Relaxed structures: GaAs/Al0.25Ga0.75As0.625Sb0.375 on GaAs(001)

Each layer is strained to the substrate's lattice, and an alloy is one quasirandom cell.

A superlattice of the two layers (Al7As39Ga41Sb9), relaxed in r2SCAN:
96
Lattice="7.9917 0 0 0 7.9917 0 0 0 34.9241" pbc="T T T"
Ga 0.028 4.009 0.681
Ga 3.971 4.007 0.677
Ga 0.008 7.98 0.703
Ga 3.989 7.981 0.702
As 2 4.004 2.118
As 5.995 4.006 2.073
As 1.999 7.984 2.119
As 5.994 7.984 2.104
Ga 1.999 1.997 3.52
Ga 5.994 2.005 3.501
Ga 1.999 5.995 3.534
Ga 5.994 5.988 3.516
As 4.001 2.001 4.926
As 7.988 2 4.926
As 4 5.992 4.936
As 7.988 5.992 4.936
Ga 3.999 0.003 6.343
Ga 7.99 0.002 6.343
Ga -0.001 3.994 6.345
Ga 3.997 3.994 6.346
As 1.998 0.002 7.758
As 5.994 0.002 7.758
As 1.998 3.995 7.756
As 5.994 3.995 7.758
Ga 1.998 2 9.174
Ga 5.994 1.999 9.171
Ga 1.998 5.992 9.172
Ga 5.994 5.994 9.169
As 3.999 2.002 10.585
As 7.989 2.001 10.584
As 3.999 5.991 10.583
As 7.989 5.992 10.582
Ga 0 0.001 11.99
Ga 3.996 0.001 11.99
Ga 4.005 3.996 12.005
Ga 7.983 3.997 12.002
As 1.998 0.002 13.396
As 5.994 0.003 13.4
As 1.996 3.996 13.399
As 5.996 3.996 13.44
Ga 1.996 2.001 14.806
Ga 5.995 1.979 14.84
Ga 1.996 5.994 14.804
Ga 5.995 6.017 14.834
As 0.017 1.976 16.244
As 3.978 1.98 16.239
As 0.016 6.017 16.234
As 3.979 6.015 16.229
Ga 0.003 4.002 17.605
Ga 3.994 4.002 17.607
Ga 0.075 7.986 17.703
Al 3.905 7.986 17.681
Sb 1.996 4.009 19.227
Sb 5.997 4.008 19.229
As 2.003 7.983 19.205
Sb 5.986 7.98 19.238
Ga 1.996 1.898 20.722
Ga 1.996 6.1 20.763
Al 5.995 1.998 20.86
Al 5.995 5.995 20.903
As 0.042 1.966 22.199
As 3.954 1.958 22.198
As 0.042 6.031 22.257
As 3.955 6.025 22.257
Ga 0.106 3.972 23.594
Ga 3.896 3.964 23.596
Ga 0.012 0.033 23.7
Al 3.982 0.026 23.693
As 2 0.039 25.117
As 5.989 0.062 25.104
As 1.998 3.944 25.106
Sb 6 3.964 25.122
Ga 1.996 5.983 26.428
Ga 5.994 6.12 26.54
Ga 1.992 1.989 26.615
Ga 5.998 1.898 26.718
As 0.036 1.937 28.109
As 3.958 1.945 28.094
Sb 0.039 6.02 28.096
Sb 3.954 6.03 28.094
Ga 4 3.892 29.537
Ga 7.987 3.886 29.545
Ga 0.122 0.073 29.692
Al 3.864 0.101 29.686
As 2.001 0.046 31.249
Sb 5.994 0.03 31.178
Sb 1.999 3.964 31.162
Sb 5.993 3.957 31.171
Ga 1.998 6.064 32.698
Ga 1.995 1.943 32.776
Al 5.997 5.994 32.789
Al 5.997 1.992 32.86
As 0.022 1.988 34.224
As 3.975 1.985 34.219
As 0.024 6.006 34.17
As 3.975 6.007 34.168
